Relaxed structures from a DFT study of Te on Hf's site at the I2 stacking fault on (0001) in Hf (P63/mmc)

They can include metastable forms and reference structures, such as a clean host or a free molecule. Learned potentials proposed many of the starting structures, and made any amorphous part.

A guest at one site (Hf119Te), relaxed in r2SCAN:
120
Lattice="9.5955 -5.54 0 0 11.08 0 -1.5993 -0.9233 25.3368" pbc="T T T"
Hf 6.399 -3.694 2.471
Hf 1.597 -0.922 2.475
Hf 4.799 -0.921 2.476
Hf 7.994 -0.924 2.475
Hf 0 1.844 2.475
Hf 3.198 1.846 2.47
Hf 6.4 1.845 2.475
Hf 1.602 4.616 2.476
Hf 4.797 4.62 2.475
Hf 7.999 4.618 2.476
Hf 0 7.388 2.471
Hf 3.197 7.385 2.475
Hf 4.789 -2.766 4.991
Hf 7.995 -2.772 4.999
Hf 0 0 5.024
Hf 3.198 0 5
Hf 6.396 -0.001 5
Hf 1.599 2.769 5
Hf 4.805 2.774 4.99
Hf 7.996 2.768 4.999
Hf -0.001 5.531 4.991
Hf 3.198 5.539 5
Hf 6.396 5.541 4.999
Hf 1.597 8.31 4.999
Hf 6.365 -3.675 7.502
Hf 1.592 -0.92 7.518
Hf 4.784 -0.912 7.528
Hf 7.993 -0.941 7.527
Hf 0 1.838 7.518
Hf 3.232 1.866 7.502
Hf 6.414 1.853 7.527
Hf 1.603 4.599 7.528
Hf 4.812 4.628 7.527
Hf 8.003 4.621 7.517
Hf 0 7.35 7.502
Hf 3.182 7.392 7.527
Hf 4.798 -2.771 10.075
Hf 7.989 -2.773 10.066
Te 0 0 10.12
Hf 3.196 0.005 10.068
Hf 6.396 -0.001 10.07
Hf 1.602 2.766 10.068
Hf 4.795 2.769 10.075
Hf 8.002 2.768 10.067
Hf -0.001 5.541 10.075
Hf 3.198 5.54 10.07
Hf 6.398 5.546 10.067
Hf 1.593 8.305 10.066
Hf 6.423 -1.852 12.636
Hf 4.78 0.908 12.635
Hf 7.992 0.949 12.636
Hf 3.176 3.686 12.635
Hf 4.818 6.447 12.636
Hf 1.607 6.489 12.636
Hf 7.991 -4.612 12.653
Hf 3.25 -1.873 12.67
Hf 1.608 0.929 12.653
Hf 6.35 3.666 12.67
Hf 0.003 3.751 12.67
Hf 0.002 9.227 12.653
Hf 6.408 -3.701 15.167
Hf 1.598 -0.923 15.166
Hf 4.805 -0.926 15.189
Hf 7.996 -0.916 15.189
Hf 0 1.845 15.166
Hf 3.187 1.84 15.169
Hf 6.39 1.841 15.189
Hf 1.6 4.624 15.189
Hf 4.789 4.614 15.189
Hf 7.998 4.618 15.166
Hf -0.001 7.4 15.167
Hf 3.205 7.382 15.189
Hf 7.999 -4.617 17.715
Hf 3.197 -1.844 17.724
Hf 6.397 -1.848 17.717
Hf 1.599 0.923 17.715
Hf 4.798 0.925 17.718
Hf 7.999 0.924 17.718
Hf 0.002 3.69 17.724
Hf 3.2 3.693 17.718
Hf 6.401 3.695 17.723
Hf 1.598 6.464 17.717
Hf 4.8 6.465 17.718
Hf 0.001 9.235 17.715
Hf 6.396 -3.694 20.233
Hf 1.598 -0.923 20.238
Hf 4.796 -0.924 20.236
Hf 7.996 -0.924 20.235
Hf -0.001 1.845 20.238
Hf 3.198 1.846 20.233
Hf 6.396 1.846 20.235
Hf 1.598 4.616 20.236
Hf 4.797 4.616 20.235
Hf 7.995 4.616 20.237
Hf -0.001 7.386 20.233
Hf 3.197 7.387 20.235
Hf 7.996 -4.616 22.764
Hf 3.2 -1.847 22.766
Hf 6.397 -1.846 22.764
Hf 1.6 0.924 22.763
Hf 4.798 0.923 22.764
Hf 7.997 0.923 22.763
Hf 0 3.695 22.766
Hf 3.198 3.694 22.764
Hf 6.396 3.693 22.766
Hf 1.6 6.463 22.764
Hf 4.798 6.464 22.763
Hf 0 9.233 22.764
Hf 6.396 -3.694 25.284
Hf 1.599 -0.924 25.286
Hf 4.797 -0.924 25.285
Hf 7.995 -0.924 25.283
Hf -0.001 1.846 25.286
Hf 3.199 1.847 25.283
Hf 6.396 1.845 25.285
Hf 1.598 4.616 25.285
Hf 4.796 4.617 25.285
Hf 7.995 4.616 25.283
Hf -0.001 7.386 25.284
Hf 3.198 7.386 25.283

A guest at one site (Hf119Te), relaxed in r2SCAN:
120
Lattice="9.5955 -5.54 0 0 11.08 0 -1.5993 -0.9233 25.3368" pbc="T T T"
Hf 6.399 -3.692 2.478
Hf 1.606 -0.916 2.478
Hf 4.793 -0.916 2.477
Hf 8.006 -0.927 2.477
Hf 0.01 1.849 2.478
Hf 3.199 1.847 2.504
Hf 6.391 1.849 2.477
Hf 1.603 4.609 2.477
Hf 4.797 4.611 2.477
Hf 7.989 4.612 2.476
Hf 0.002 7.388 2.478
Hf 3.2 7.397 2.477
Hf 8.018 -2.791 4.99
Hf 4.805 -2.741 4.988
Hf -0.04 -0.023 4.978
Hf 3.198 0.005 4.989
Hf 6.435 -0.023 4.979
Hf 7.974 2.749 4.989
Hf 1.603 2.767 4.989
Hf 4.792 2.767 4.989
Hf 0.028 5.532 4.988
Hf 6.367 5.531 4.989
Hf 3.198 5.584 4.979
Hf 1.592 8.339 4.99
Hf 6.398 -3.693 7.519
Hf 1.558 -0.915 7.525
Hf 4.841 -0.916 7.524
Hf 8.038 -0.946 7.528
Hf -0.013 1.806 7.525
Hf 6.411 1.807 7.523
Hf 1.628 4.65 7.524
Hf 4.77 4.649 7.523
Hf 7.957 4.594 7.528
Hf 0.001 7.387 7.519
Hf 3.2 7.434 7.528
Te 3.198 1.846 7.58
Hf 8.014 -2.793 10.082
Hf 4.807 -2.743 10.082
Hf -0.054 -0.031 10.097
Hf 3.198 -0.01 10.089
Hf 6.449 -0.031 10.096
Hf 7.975 2.747 10.081
Hf 1.59 2.775 10.089
Hf 4.805 2.774 10.088
Hf 0.028 5.534 10.082
Hf 6.367 5.533 10.081
Hf 3.197 5.6 10.096
Hf 1.588 8.337 10.082
Hf 7.988 -4.621 12.649
Hf 6.406 -1.851 12.649
Hf 3.198 -1.832 12.618
Hf 1.599 0.923 12.608
Hf 4.798 0.923 12.607
Hf 8.004 0.918 12.649
Hf 0.012 3.686 12.618
Hf 3.199 3.693 12.607
Hf 6.386 3.687 12.618
Hf 1.6 6.473 12.649
Hf 4.797 6.473 12.649
Hf -0.008 9.228 12.649
Hf 6.396 -3.694 15.196
Hf 1.599 -0.921 15.179
Hf 4.796 -0.921 15.178
Hf 8 -0.927 15.189
Hf 0.001 1.845 15.179
Hf 3.197 1.846 15.168
Hf 6.393 1.846 15.179
Hf 1.6 4.614 15.178
Hf 4.795 4.614 15.179
Hf 7.99 4.613 15.189
Hf -0.001 7.386 15.196
Hf 3.197 7.392 15.189
Hf 7.999 -4.617 17.719
Hf 3.199 -1.846 17.714
Hf 6.397 -1.845 17.718
Hf 1.601 0.924 17.71
Hf 4.799 0.924 17.71
Hf 7.995 0.924 17.719
Hf 0.001 3.694 17.714
Hf 3.2 3.694 17.71
Hf 6.398 3.694 17.714
Hf 1.601 6.463 17.718
Hf 4.798 6.462 17.719
Hf 0.001 9.236 17.719
Hf 6.396 -3.694 20.238
Hf 1.599 -0.923 20.235
Hf 4.796 -0.923 20.234
Hf 7.996 -0.925 20.237
Hf 0 1.846 20.235
Hf 3.198 1.846 20.234
Hf 6.395 1.846 20.235
Hf 1.599 4.615 20.234
Hf 4.796 4.615 20.235
Hf 7.995 4.616 20.237
Hf -0.001 7.386 20.238
Hf 3.197 7.387 20.237
Hf 7.998 -4.615 22.765
Hf 3.199 -1.846 22.764
Hf 6.397 -1.846 22.764
Hf 1.6 0.924 22.76
Hf 4.799 0.924 22.764
Hf 7.997 0.925 22.764
Hf 0.001 3.693 22.764
Hf 3.2 3.694 22.764
Hf 6.398 3.694 22.764
Hf 1.6 6.463 22.764
Hf 4.8 6.463 22.764
Hf 0.002 9.234 22.765
Hf 6.397 -3.695 25.284
Hf 1.599 -0.919 25.284
Hf 4.797 -0.923 25.283
Hf 7.997 -0.923 25.284
Hf 0.004 1.844 25.284
Hf 3.194 1.844 25.284
Hf 6.397 1.845 25.284
Hf 1.599 4.616 25.283
Hf 4.796 4.617 25.284
Hf 7.996 4.617 25.283
Hf -0.001 7.387 25.284
Hf 3.199 7.387 25.284

A guest at one site (Hf119Te), relaxed in r2SCAN:
120
Lattice="9.5955 -5.54 0 0 11.08 0 -1.5993 -0.9233 25.3368" pbc="T T T"
Hf 6.397 -3.693 2.475
Hf 1.574 -0.898 2.475
Hf 4.824 -0.898 2.475
Hf 8.019 -0.936 2.474
Hf 0.009 1.812 2.475
Te 3.198 1.846 2.473
Hf 6.387 1.812 2.474
Hf 1.634 4.627 2.475
Hf 4.763 4.625 2.474
Hf 7.975 4.604 2.474
Hf 0.001 7.386 2.475
Hf 3.199 7.412 2.474
Hf 8.022 -2.79 4.992
Hf 4.799 -2.737 4.992
Hf -0.041 -0.024 5.014
Hf 3.197 0.005 5.013
Hf 6.435 -0.023 5.014
Hf 7.967 2.75 4.992
Hf 1.602 2.767 5.013
Hf 4.793 2.767 5.014
Hf 0.029 5.525 4.992
Hf 6.365 5.525 4.992
Hf 3.197 5.584 5.014
Hf 1.595 8.342 4.992
Hf 6.398 -3.693 7.518
Hf 1.604 -0.917 7.525
Hf 4.793 -0.917 7.526
Hf 8.007 -0.929 7.526
Hf 0.008 1.848 7.525
Hf 3.2 1.847 7.51
Hf 6.392 1.849 7.526
Hf 1.602 4.61 7.526
Hf 4.797 4.612 7.526
Hf 7.987 4.611 7.526
Hf 0.001 7.387 7.518
Hf 3.199 7.399 7.526
Hf 4.799 -2.775 10.07
Hf 7.99 -2.77 10.07
Hf 0.001 0 10.078
Hf 3.199 0.003 10.076
Hf 6.395 0 10.076
Hf 1.602 2.769 10.076
Hf 4.794 2.768 10.076
Hf 8.001 2.77 10.071
Hf -0.004 5.544 10.07
Hf 3.198 5.538 10.076
Hf 6.399 5.544 10.071
Hf 1.596 8.305 10.07
Hf 7.997 -4.616 12.638
Hf 3.199 -1.847 12.637
Hf 6.398 -1.846 12.638
Hf 1.599 0.923 12.641
Hf 4.799 0.924 12.642
Hf 7.996 0.923 12.638
Hf -0.001 3.694 12.637
Hf 3.199 3.694 12.642
Hf 6.4 3.695 12.639
Hf 1.6 6.464 12.638
Hf 4.798 6.463 12.638
Hf 0.001 9.233 12.638
Hf 6.396 -3.694 15.183
Hf 1.599 -0.926 15.183
Hf 4.796 -0.925 15.181
Hf 7.994 -0.924 15.182
Hf -0.002 1.848 15.183
Hf 3.199 1.847 15.186
Hf 6.397 1.847 15.183
Hf 1.597 4.616 15.181
Hf 4.798 4.617 15.183
Hf 7.997 4.617 15.182
Hf -0.001 7.386 15.183
Hf 3.197 7.385 15.182
Hf 7.997 -4.615 17.719
Hf 3.2 -1.847 17.719
Hf 6.399 -1.846 17.719
Hf 1.6 0.924 17.715
Hf 4.801 0.924 17.719
Hf 7.998 0.924 17.719
Hf 0.001 3.695 17.719
Hf 3.2 3.696 17.719
Hf 6.398 3.694 17.718
Hf 1.601 6.465 17.719
Hf 4.8 6.465 17.719
Hf 0.001 9.233 17.719
Hf 6.395 -3.694 20.238
Hf 1.599 -0.921 20.234
Hf 4.797 -0.924 20.234
Hf 7.995 -0.922 20.238
Hf 0.002 1.845 20.234
Hf 3.195 1.844 20.233
Hf 6.398 1.846 20.238
Hf 1.598 4.616 20.234
Hf 4.797 4.618 20.238
Hf 7.995 4.616 20.234
Hf -0.002 7.385 20.238
Hf 3.199 7.385 20.238
Hf 8.004 -4.615 22.766
Hf 6.41 -1.852 22.769
Hf 3.196 -1.84 22.765
Hf 1.6 0.924 22.782
Hf 4.794 0.925 22.765
Hf 7.998 0.924 22.775
Hf 0.004 3.688 22.765
Hf 3.197 3.689 22.765
Hf 6.386 3.687 22.769
Hf 1.601 6.477 22.769
Hf 4.799 6.464 22.775
Hf 0.005 9.239 22.766
Hf 3.203 -3.658 25.285
Hf 6.425 -3.716 25.286
Hf 1.598 -0.919 25.265
Hf 4.834 -0.945 25.264
Hf 0.004 1.843 25.265
Hf 3.193 1.843 25.264
Hf 6.367 1.824 25.286
Hf -1.566 4.602 25.285
Hf 4.763 4.602 25.286
Hf 7.957 4.594 25.264
Hf 1.598 4.659 25.264
Hf -0.005 7.422 25.286

A guest at one site (Hf119Te), relaxed in r2SCAN:
120
Lattice="9.5955 -5.54 0 0 11.08 0 -1.5993 -0.9233 25.3368" pbc="T T T"
Hf 6.36 -3.671 2.494
Hf 7.993 -0.957 2.473
Hf 1.596 -0.921 2.494
Hf 4.771 -0.903 2.472
Hf 0.001 1.843 2.494
Hf 3.238 1.869 2.495
Hf 6.43 1.861 2.472
Hf 1.603 4.583 2.472
Hf 4.827 4.638 2.472
Hf 8.001 4.619 2.496
Hf 0.001 7.343 2.494
Hf 3.168 7.401 2.473
Hf 4.784 -2.764 4.989
Hf 7.998 -2.775 4.991
Hf 0 0 4.975
Hf 3.192 -0.001 4.991
Hf 6.395 -0.001 4.983
Hf 1.595 2.765 4.991
Hf 4.809 2.777 4.99
Hf 7.997 2.773 4.991
Hf -0.002 5.525 4.989
Hf 3.197 5.539 4.983
Hf 6.4 5.54 4.991
Hf 1.595 8.314 4.991
Hf 6.398 -3.693 7.532
Hf 1.598 -0.922 7.53
Hf 4.801 -0.922 7.528
Hf 7.995 -0.921 7.528
Hf 0 1.845 7.53
Hf 3.199 1.847 7.531
Hf 6.398 1.844 7.528
Hf 1.603 4.619 7.528
Hf 4.796 4.619 7.528
Hf 7.999 4.618 7.53
Hf 0.001 7.387 7.532
Hf 3.2 7.384 7.528
Hf 4.799 -2.771 10.073
Hf 7.996 -2.77 10.071
Hf -0.001 0 10.075
Hf 3.199 -0.001 10.071
Hf 6.397 -0.001 10.073
Hf 1.599 2.771 10.071
Hf 4.793 2.767 10.073
Hf 7.995 2.769 10.071
Hf -0.001 5.542 10.073
Hf 3.198 5.54 10.073
Hf 6.395 5.539 10.071
Hf 1.599 8.31 10.071
Hf 7.997 -4.616 12.639
Hf 3.2 -1.847 12.639
Hf 6.398 -1.846 12.639
Hf 1.599 0.923 12.637
Hf 4.798 0.924 12.639
Hf 7.998 0.925 12.638
Hf 0 3.695 12.639
Hf 3.199 3.693 12.639
Hf 6.398 3.694 12.639
Hf 1.6 6.463 12.639
Hf 4.799 6.464 12.638
Hf 0.001 9.233 12.639
Hf 6.396 -3.694 15.184
Hf 1.599 -0.924 15.184
Hf 4.797 -0.925 15.184
Hf 7.995 -0.924 15.184
Hf 0 1.847 15.184
Hf 3.198 1.846 15.184
Hf 6.395 1.845 15.184
Hf 1.598 4.616 15.184
Hf 4.795 4.616 15.184
Hf 7.995 4.616 15.178
Hf -0.001 7.385 15.184
Hf 3.197 7.386 15.184
Hf 7.997 -4.619 17.716
Hf 3.201 -1.845 17.72
Hf 6.397 -1.845 17.72
Hf 1.6 0.924 17.716
Hf 4.799 0.922 17.72
Hf 7.997 0.924 17.717
Hf 0.003 3.695 17.72
Hf 3.198 3.696 17.72
Hf 6.401 3.696 17.716
Hf 1.6 6.462 17.72
Hf 4.799 6.464 17.717
Hf -0.002 9.236 17.716
Hf 6.4 -3.7 20.238
Hf 1.591 -0.925 20.239
Hf 4.797 -0.924 20.247
Hf 7.995 -0.937 20.241
Hf -0.005 1.84 20.239
Hf 3.209 1.853 20.24
Hf 6.398 1.852 20.239
Hf 1.598 4.616 20.247
Hf 4.803 4.615 20.239
Hf -0.004 7.393 20.238
Hf 3.186 7.393 20.241
Hf 7.995 4.616 20.254
Hf 7.998 -4.623 22.745
Hf 1.639 0.946 22.745
Hf 7.997 0.881 22.745
Hf 6.403 3.697 22.745
Hf 4.761 6.485 22.745
Hf -0.004 9.238 22.745
Hf 6.394 -1.882 22.766
Hf 3.171 -1.825 22.766
Hf 4.833 0.939 22.766
Hf 0.005 3.658 22.766
Hf 3.229 3.716 22.766
Hf 1.567 6.478 22.766
Hf 6.372 -3.719 25.284
Hf 1.589 -0.888 25.284
Hf 4.798 -0.924 25.283
Hf 7.996 -0.948 25.283
Hf 0.025 1.82 25.284
Hf 6.433 1.839 25.284
Hf 3.22 1.859 25.283
Hf 1.599 4.617 25.283
Te 7.997 4.617 25.288
Hf 4.809 4.651 25.284
Hf -0.035 7.378 25.284
Hf 3.176 7.399 25.283
